Relaxed structures from a DFT study of Rh(acac)3 adsorbed on Al/Rh-terminated RhAl(110)

They can include metastable forms and reference structures, such as a clean host or a free molecule. Learned potentials proposed many of the starting structures, and made any amorphous part.

A slab (Al56C15H21O6Rh57), relaxed in rev-vdW-DF2 with the first 56 atoms held:
155
Lattice="14.6469 0 0 -4.8823 12.0831 0 0 0 27.5" pbc="T T F"
Al 3.662 0 6
Al 10.985 0 6
Rh 1.221 0.863 6
Rh 8.544 0.863 6
Al 6.103 1.726 6
Al 13.426 1.726 6
Rh 3.662 2.589 6
Rh 10.985 2.589 6
Al 1.221 3.452 6
Al 8.544 3.452 6
Rh -1.221 4.315 6
Rh 6.103 4.315 6
Al 3.662 5.178 6
Al 10.985 5.178 6
Rh 1.221 6.042 6
Rh 8.544 6.042 6
Al -1.221 6.905 6
Al 6.103 6.905 6
Rh 3.662 7.768 6
Rh 10.985 7.768 6
Al 1.221 8.631 6
Al 8.544 8.631 6
Rh -1.221 9.494 6
Rh 6.103 9.494 6
Al -3.662 10.357 6
Al 3.662 10.357 6
Rh 1.221 11.22 6
Rh 8.544 11.22 6
Al 0 0 8.114
Al 7.323 0 8.114
Rh 4.882 0.863 8.114
Rh 12.206 0.863 8.114
Al 2.441 1.726 8.114
Al 9.765 1.726 8.114
Rh 0 2.589 8.114
Rh 7.323 2.589 8.114
Al 4.882 3.452 8.114
Al 12.206 3.452 8.114
Rh 2.441 4.315 8.114
Rh 9.765 4.315 8.114
Al 0 5.178 8.114
Al 7.323 5.178 8.114
Rh -2.441 6.042 8.114
Rh 4.882 6.042 8.114
Al 2.441 6.905 8.114
Al 9.765 6.905 8.114
Rh 0 7.768 8.114
Rh 7.323 7.768 8.114
Al -2.441 8.631 8.114
Al 4.882 8.631 8.114
Rh 2.441 9.494 8.114
Rh 9.765 9.494 8.114
Al 0 10.357 8.114
Al 7.323 10.357 8.114
Rh -2.441 11.22 8.114
Rh 4.882 11.22 8.114
Al 3.668 0 10.244
Al 10.99 0.004 10.237
Rh 1.227 0.848 10.159
Rh 8.546 0.86 10.184
Al 6.109 1.734 10.234
Al 13.425 1.726 10.229
Rh 3.661 2.593 10.174
Rh 10.985 2.589 10.177
Al 1.219 3.444 10.226
Al 8.546 3.455 10.238
Rh -1.226 4.314 10.164
Rh 6.104 4.317 10.184
Al 3.668 5.177 10.235
Al 10.978 5.178 10.232
Rh 1.227 6.039 10.171
Rh 8.54 6.042 10.18
Al -1.223 6.915 10.25
Al 6.103 6.904 10.236
Rh 3.658 7.773 10.179
Rh 10.992 7.776 10.208
Al 8.539 8.626 10.235
Rh -1.22 9.495 10.248
Rh 6.099 9.498 10.183
Al -3.658 10.345 10.248
Al 3.658 10.359 10.237
Rh 1.212 11.213 10.207
Rh 8.542 11.221 10.173
Al 1.209 8.631 10.255
Rh 4.888 0.911 12.226
Rh 12.207 0.868 12.242
Rh -0.012 2.588 12.229
Rh 7.335 2.604 12.248
Rh 2.441 4.319 12.237
Rh 9.761 4.311 12.246
Rh 4.886 6.042 12.245
Rh 12.188 6.011 12.236
Rh 7.313 7.762 12.246
Rh 9.73 9.496 12.227
Rh 4.892 11.228 12.249
Al -0.012 5.148 12.323
Rh 0.027 7.71 12.264
Rh 2.454 9.503 12.252
Rh -2.477 11.285 12.28
Al 7.321 0.033 12.374
Al 14.627 0.016 12.378
Al 9.772 1.74 12.417
Al 2.423 1.754 12.37
Al 12.194 3.442 12.429
Al 4.888 3.471 12.425
Al 7.328 5.181 12.441
Al 2.468 6.894 12.383
Al 9.746 6.885 12.395
Al 4.895 8.617 12.385
Al 7.326 10.359 12.407
Al 0.003 10.356 12.519
Al -2.436 8.573 12.6
O -0.497 10.398 14.29
C -1.932 10.653 14.277
H 4.649 11.033 14.446
H -3.76 9.472 14.469
C -2.665 9.372 14.614
H 1.12 5.062 14.8
H 3.174 0.611 15.027
H -0.62 5.418 14.957
H -3.37 12.043 15.113
O 0.41 7.745 15.241
C -2.306 11.792 15.229
O 2.254 9.899 15.368
C 0.335 5.391 15.508
C 4.422 10.804 15.523
H 4.762 9.775 15.697
C 2.948 10.919 15.754
H 10.258 7.796 15.91
C -2.424 8.72 15.868
H 11.637 6.679 15.994
C 0.646 6.758 16.042
Rh 0.362 9.631 15.988
H 4.997 11.513 16.131
C 7.318 0.015 16.307
H 5.123 2.154 16.297
H 0.269 4.641 16.306
C 11.262 7.661 16.334
H -2.132 11.491 16.275
H 8.029 0.824 16.468
C 5.991 0.253 16.71
O -1.448 8.957 16.654
O 0.164 11.474 16.745
C 5.59 1.635 17.152
C 1.162 6.831 17.344
H 11.219 7.644 17.431
H 6.453 2.229 17.477
H 1.357 5.875 17.828
O 1.176 9.179 17.763
H 4.846 1.573 17.956
C 1.437 7.975 18.105
C 2.056 7.84 19.472
H 2.957 8.469 19.526
H 2.32 6.803 19.704
H 1.352 8.216 20.229

A slab (Al56C15H21O6Rh57), relaxed in rev-vdW-DF2 with the first 56 atoms held:
155
Lattice="14.6469 0 0 -4.8823 12.0831 0 0 0 27.5" pbc="T T F"
Al 3.662 0 6
Al 10.985 0 6
Rh 1.221 0.863 6
Rh 8.544 0.863 6
Al 6.103 1.726 6
Al 13.426 1.726 6
Rh 3.662 2.589 6
Rh 10.985 2.589 6
Al 1.221 3.452 6
Al 8.544 3.452 6
Rh -1.221 4.315 6
Rh 6.103 4.315 6
Al 3.662 5.178 6
Al 10.985 5.178 6
Rh 1.221 6.042 6
Rh 8.544 6.042 6
Al -1.221 6.905 6
Al 6.103 6.905 6
Rh 3.662 7.768 6
Rh 10.985 7.768 6
Al 1.221 8.631 6
Al 8.544 8.631 6
Rh -1.221 9.494 6
Rh 6.103 9.494 6
Al -3.662 10.357 6
Al 3.662 10.357 6
Rh 1.221 11.22 6
Rh 8.544 11.22 6
Al 0 0 8.114
Al 7.323 0 8.114
Rh 4.882 0.863 8.114
Rh 12.206 0.863 8.114
Al 2.441 1.726 8.114
Al 9.765 1.726 8.114
Rh 0 2.589 8.114
Rh 7.323 2.589 8.114
Al 4.882 3.452 8.114
Al 12.206 3.452 8.114
Rh 2.441 4.315 8.114
Rh 9.765 4.315 8.114
Al 0 5.178 8.114
Al 7.323 5.178 8.114
Rh -2.441 6.042 8.114
Rh 4.882 6.042 8.114
Al 2.441 6.905 8.114
Al 9.765 6.905 8.114
Rh 0 7.768 8.114
Rh 7.323 7.768 8.114
Al -2.441 8.631 8.114
Al 4.882 8.631 8.114
Rh 2.441 9.494 8.114
Rh 9.765 9.494 8.114
Al 0 10.357 8.114
Al 7.323 10.357 8.114
Rh -2.441 11.22 8.114
Rh 4.882 11.22 8.114
Al 10.984 0.004 10.234
Rh 1.218 0.862 10.176
Rh 8.541 0.866 10.174
Al 6.1 1.724 10.232
Al 13.424 1.726 10.236
Rh 3.656 2.598 10.188
Rh 10.992 2.581 10.17
Al 1.214 3.447 10.236
Al 8.541 3.453 10.237
Rh -1.221 4.316 10.173
Rh 6.107 4.325 10.203
Al 3.669 5.175 10.236
Al 10.985 5.173 10.221
Rh 1.231 6.032 10.184
Rh 8.5 6.069 10.233
Al -1.217 6.908 10.233
Rh 3.665 7.766 10.174
Rh 10.985 7.773 10.169
Al 1.216 8.635 10.237
Rh -1.221 9.492 10.181
Rh 6.124 9.46 10.21
Al -3.655 10.363 10.233
Al 3.66 10.366 10.235
Rh 1.219 11.217 10.18
Rh 8.545 11.222 10.173
Al -1.221 12.078 10.238
Al 6.107 6.899 10.284
Al 8.541 8.635 10.261
Rh 4.881 0.852 12.241
Rh -0.014 2.586 12.239
Rh 7.322 2.578 12.237
Rh 9.777 4.306 12.211
Rh 12.201 6.048 12.231
Rh 0.003 7.766 12.243
Rh 2.437 9.503 12.246
Rh 9.785 9.517 12.236
Rh -2.438 11.216 12.247
Rh 4.885 11.229 12.235
Rh 12.206 0.874 12.25
Rh 2.432 4.303 12.258
Rh 4.858 6.042 12.255
Al 9.794 6.901 12.287
Al 7.332 10.417 12.35
Al 0.004 0.013 12.43
Al 2.437 1.692 12.382
Al 9.772 1.727 12.403
Al 4.898 3.419 12.392
Al 12.202 3.453 12.423
Al -0.035 5.185 12.374
Al 2.425 6.939 12.359
Al -2.422 8.634 12.417
Al 4.845 8.659 12.353
Al -0.004 10.354 12.439
Al 2.439 12.08 12.409
Rh 7.319 7.79 12.459
Al 7.329 5.104 12.648
H 2.468 3.924 14.263
C 7.934 6.963 14.429
O 7.411 5.651 14.463
H 10.017 6.321 14.699
C 7.026 8.049 14.69
H 9.747 8.095 14.817
H 7.511 9.03 14.794
H 2.076 5.548 14.963
C 9.318 7.105 15.041
C 2.341 4.511 15.216
H 8.699 0.87 15.329
O 4.682 4.793 15.285
H 4.079 8.986 15.32
H 5.474 10.072 15.412
C 5.925 7.963 15.629
H 6.966 0.732 15.73
H 1.511 4.051 15.766
C 5.041 9.158 15.839
O 6.829 3.154 15.929
C 3.634 4.49 15.972
C 7.937 1.087 16.097
H 9.215 7.003 16.132
Rh 6.457 5.085 16.217
C 7.883 2.568 16.363
O 5.72 6.982 16.405
H 4.825 9.284 16.909
H 8.219 0.54 17.009
C 8.949 3.183 17.038
O 8.171 5.449 17.19
H 9.782 2.538 17.317
C 3.57 4.173 17.337
C 9.045 4.53 17.404
H 10.893 5.607 17.401
H 2.592 3.88 17.714
O 5.808 4.606 18.04
C 10.283 5.021 18.108
C 4.609 4.225 18.273
H 10.893 4.193 18.488
H 10.003 5.688 18.934
C 4.359 3.822 19.702
H 4.953 2.925 19.934
H 3.301 3.609 19.889
H 4.699 4.621 20.376

A slab (Al56C15H21O6Rh57), relaxed in rev-vdW-DF2 with the first 56 atoms held:
155
Lattice="14.6469 0 0 -4.8823 12.0831 0 0 0 27.5" pbc="T T F"
Al 3.662 0 6
Al 10.985 0 6
Rh 1.221 0.863 6
Rh 8.544 0.863 6
Al 6.103 1.726 6
Al 13.426 1.726 6
Rh 3.662 2.589 6
Rh 10.985 2.589 6
Al 1.221 3.452 6
Al 8.544 3.452 6
Rh -1.221 4.315 6
Rh 6.103 4.315 6
Al 3.662 5.178 6
Al 10.985 5.178 6
Rh 1.221 6.042 6
Rh 8.544 6.042 6
Al -1.221 6.905 6
Al 6.103 6.905 6
Rh 3.662 7.768 6
Rh 10.985 7.768 6
Al 1.221 8.631 6
Al 8.544 8.631 6
Rh -1.221 9.494 6
Rh 6.103 9.494 6
Al -3.662 10.357 6
Al 3.662 10.357 6
Rh 1.221 11.22 6
Rh 8.544 11.22 6
Al 0 0 8.114
Al 7.323 0 8.114
Rh 4.882 0.863 8.114
Rh 12.206 0.863 8.114
Al 2.441 1.726 8.114
Al 9.765 1.726 8.114
Rh 0 2.589 8.114
Rh 7.323 2.589 8.114
Al 4.882 3.452 8.114
Al 12.206 3.452 8.114
Rh 2.441 4.315 8.114
Rh 9.765 4.315 8.114
Al 0 5.178 8.114
Al 7.323 5.178 8.114
Rh -2.441 6.042 8.114
Rh 4.882 6.042 8.114
Al 2.441 6.905 8.114
Al 9.765 6.905 8.114
Rh 0 7.768 8.114
Rh 7.323 7.768 8.114
Al -2.441 8.631 8.114
Al 4.882 8.631 8.114
Rh 2.441 9.494 8.114
Rh 9.765 9.494 8.114
Al 0 10.357 8.114
Al 7.323 10.357 8.114
Rh -2.441 11.22 8.114
Rh 4.882 11.22 8.114
Al 3.655 0.005 10.235
Al 10.998 0 10.242
Rh 8.565 0.845 10.173
Rh 1.218 0.861 10.182
Al 6.096 1.732 10.226
Al 13.425 1.722 10.239
Rh 3.655 2.596 10.171
Rh 10.986 2.586 10.182
Al 8.549 3.445 10.231
Al 1.223 3.452 10.233
Rh -1.226 4.308 10.172
Rh 6.102 4.314 10.17
Al 3.653 5.193 10.245
Al 10.984 5.176 10.234
Rh 8.557 6.033 10.163
Rh 1.224 6.053 10.188
Al -1.216 6.905 10.232
Al 6.096 6.909 10.236
Rh 3.644 7.792 10.245
Rh 10.988 7.77 10.178
Al 8.549 8.633 10.227
Rh -1.218 9.489 10.186
Rh 6.089 9.497 10.206
Al -3.66 10.357 10.241
Rh 1.219 11.212 10.171
Rh 8.545 11.22 10.182
Al 1.23 8.629 10.273
Al 3.65 10.341 10.273
Rh 4.863 0.871 12.232
Rh 0 2.581 12.242
Rh 7.317 2.596 12.232
Rh 2.43 4.329 12.244
Rh 9.77 4.312 12.245
Rh 4.879 6.021 12.241
Rh 12.206 6.035 12.23
Rh 7.373 7.752 12.212
Rh 9.766 9.496 12.248
Rh -2.44 11.224 12.247
Al 7.268 0.058 12.31
Rh 12.206 0.863 12.25
Al 0.006 5.149 12.318
Al 7.342 5.18 12.329
Rh 0.013 7.763 12.257
Rh 4.827 11.204 12.319
Al 2.433 1.739 12.427
Al 9.756 1.721 12.407
Al 4.864 3.436 12.389
Al 12.206 3.453 12.419
Al 9.784 6.9 12.423
Al -2.45 8.636 12.401
Rh 2.426 9.566 12.376
Al -0.008 10.37 12.393
Al 7.326 10.357 12.381
Al -4.879 12.077 12.427
Al 4.934 8.57 12.517
Al 2.473 6.93 12.77
O 4.931 9.019 14.313
C 4.516 10.403 14.322
C 3.024 10.494 14.439
H 2.694 11.552 14.447
H 0.094 7.314 14.504
H -0.032 5.559 14.832
O 2.617 6.899 14.902
H 6.701 4.053 14.978
H 6.351 11.149 15.229
H 9.873 0.207 15.252
O 5.489 6.195 15.334
C 0.254 6.53 15.275
H 0.611 11.159 15.279
H 8.316 4.679 15.44
C 5.263 11.232 15.36
C 2.361 9.904 15.577
C 7.249 4.662 15.709
C 1.678 6.507 15.74
C 6.675 6.048 15.81
Rh 4.34 7.759 15.839
H 0.286 9.55 15.994
C 0.992 10.394 15.969
H -0.427 6.713 16.118
C 7.433 7.044 16.443
O 2.877 9.062 16.383
H 5.003 10.898 16.379
H 7.156 4.176 16.695
H 8.472 6.799 16.662
H 8.228 10.001 16.706
O 5.758 8.711 16.842
C 6.972 8.288 16.882
C 1.877 6.04 17.035
H 1.041 10.809 16.988
H 0.988 5.633 17.517
O 4.106 6.689 17.54
C 7.937 9.275 17.483
C 3.046 6.046 17.818
H 8.846 8.783 17.848
H 7.455 9.831 18.297
H 3.559 4.297 18.923
C 3.083 5.273 19.109
H 2.076 5.09 19.504
H 3.69 5.808 19.849

A slab (Al56C15H21O6Rh57), relaxed in rev-vdW-DF2 with the first 56 atoms held:
155
Lattice="14.6469 0 0 -4.8823 12.0831 0 0 0 27.5" pbc="T T F"
Al 3.662 0 6
Al 10.985 0 6
Rh 1.221 0.863 6
Rh 8.544 0.863 6
Al 6.103 1.726 6
Al 13.426 1.726 6
Rh 3.662 2.589 6
Rh 10.985 2.589 6
Al 1.221 3.452 6
Al 8.544 3.452 6
Rh -1.221 4.315 6
Rh 6.103 4.315 6
Al 3.662 5.178 6
Al 10.985 5.178 6
Rh 1.221 6.042 6
Rh 8.544 6.042 6
Al -1.221 6.905 6
Al 6.103 6.905 6
Rh 3.662 7.768 6
Rh 10.985 7.768 6
Al 1.221 8.631 6
Al 8.544 8.631 6
Rh -1.221 9.494 6
Rh 6.103 9.494 6
Al -3.662 10.357 6
Al 3.662 10.357 6
Rh 1.221 11.22 6
Rh 8.544 11.22 6
Al 0 0 8.114
Al 7.323 0 8.114
Rh 4.882 0.863 8.114
Rh 12.206 0.863 8.114
Al 2.441 1.726 8.114
Al 9.765 1.726 8.114
Rh 0 2.589 8.114
Rh 7.323 2.589 8.114
Al 4.882 3.452 8.114
Al 12.206 3.452 8.114
Rh 2.441 4.315 8.114
Rh 9.765 4.315 8.114
Al 0 5.178 8.114
Al 7.323 5.178 8.114
Rh -2.441 6.042 8.114
Rh 4.882 6.042 8.114
Al 2.441 6.905 8.114
Al 9.765 6.905 8.114
Rh 0 7.768 8.114
Rh 7.323 7.768 8.114
Al -2.441 8.631 8.114
Al 4.882 8.631 8.114
Rh 2.441 9.494 8.114
Rh 9.765 9.494 8.114
Al 0 10.357 8.114
Al 7.323 10.357 8.114
Rh -2.441 11.22 8.114
Rh 4.882 11.22 8.114
Al 3.661 0.002 10.237
Rh 1.223 0.866 10.177
Rh 8.543 0.862 10.174
Al 6.097 1.73 10.231
Al 13.433 1.73 10.238
Rh 3.658 2.592 10.179
Rh 10.997 2.576 10.182
Al 8.547 3.448 10.228
Al 1.224 3.457 10.236
Rh -1.218 4.321 10.179
Rh 6.084 4.328 10.17
Al 3.654 5.18 10.248
Al 10.989 5.18 10.235
Rh 1.22 6.04 10.18
Rh 8.538 6.059 10.181
Al -1.222 6.907 10.242
Rh 3.678 7.761 10.213
Rh 10.982 7.771 10.186
Al 1.217 8.628 10.225
Rh -1.224 9.492 10.178
Rh 6.112 9.466 10.218
Al -3.66 10.355 10.239
Al 3.661 10.351 10.24
Rh 1.212 11.232 10.167
Rh 8.54 11.222 10.192
Al 6.104 12.072 10.232
Al 6.111 6.916 10.274
Al 8.549 8.631 10.267
Rh 4.881 0.866 12.243
Rh 0.011 2.599 12.24
Rh 7.317 2.579 12.239
Rh 9.779 4.314 12.231
Rh -2.444 6.047 12.25
Rh 0 7.768 12.245
Rh 2.388 9.51 12.213
Rh -2.436 11.221 12.245
Rh 4.88 11.235 12.234
Rh 12.206 0.862 12.257
Rh 2.441 4.318 12.251
Al 7.374 5.114 12.316
Rh 4.973 6.056 12.333
Rh 9.777 9.507 12.261
Al 0.031 0.008 12.376
Al 7.314 -0.001 12.385
Al 2.447 1.724 12.422
Al 9.743 1.751 12.374
Al 4.88 3.451 12.398
Al 12.218 3.471 12.393
Al -0.001 5.191 12.427
Al 2.436 6.897 12.388
Al 9.763 6.904 12.405
Rh 7.309 7.731 12.384
Al -2.432 8.631 12.43
Al 7.322 10.305 12.393
Al -0.021 10.36 12.4
Al 4.8 8.679 12.585
H 11.847 0.899 14.291
C 5.272 6.866 14.343
O 4.624 8.155 14.371
H 7.267 6.055 14.545
C 6.753 7.032 14.484
H 8.286 12.014 15.044
H 5.145 4.854 15.105
H 3.6 5.731 15.172
O 5.906 10.76 15.221
H 1.259 11.953 15.16
C 12.267 0.52 15.266
C 4.686 5.833 15.3
H 9.229 6.867 15.403
C 7.279 7.802 15.6
H 9.247 8.634 15.607
O 3.156 10.439 15.691
H -0.039 10.839 15.697
H 12.546 1.396 15.863
C 8.746 7.705 15.925
C 0.955 11.241 15.938
C 6.362 11.733 15.935
Rh 4.758 9.312 16.089
C 1.974 10.146 16.101
H 4.902 6.115 16.344
O 6.6 8.495 16.418
C 1.588 8.945 16.713
H 0.527 8.828 16.928
H 0.874 11.793 16.89
H 1.866 5.849 17.011
H 8.875 7.604 17.011
O 3.713 7.876 17.011
C 2.436 7.906 17.117
C 6.04 12.046 17.263
H 11.369 0.873 17.66
C 1.846 6.67 17.746
O 4.722 10.165 17.902
H 0.808 6.827 18.061
C 5.263 11.295 18.155
H 2.456 6.359 18.604
C 5.025 11.797 19.555
H 3.947 11.955 19.705
H 10.44 0.651 19.753
H 5.345 11.033 20.278
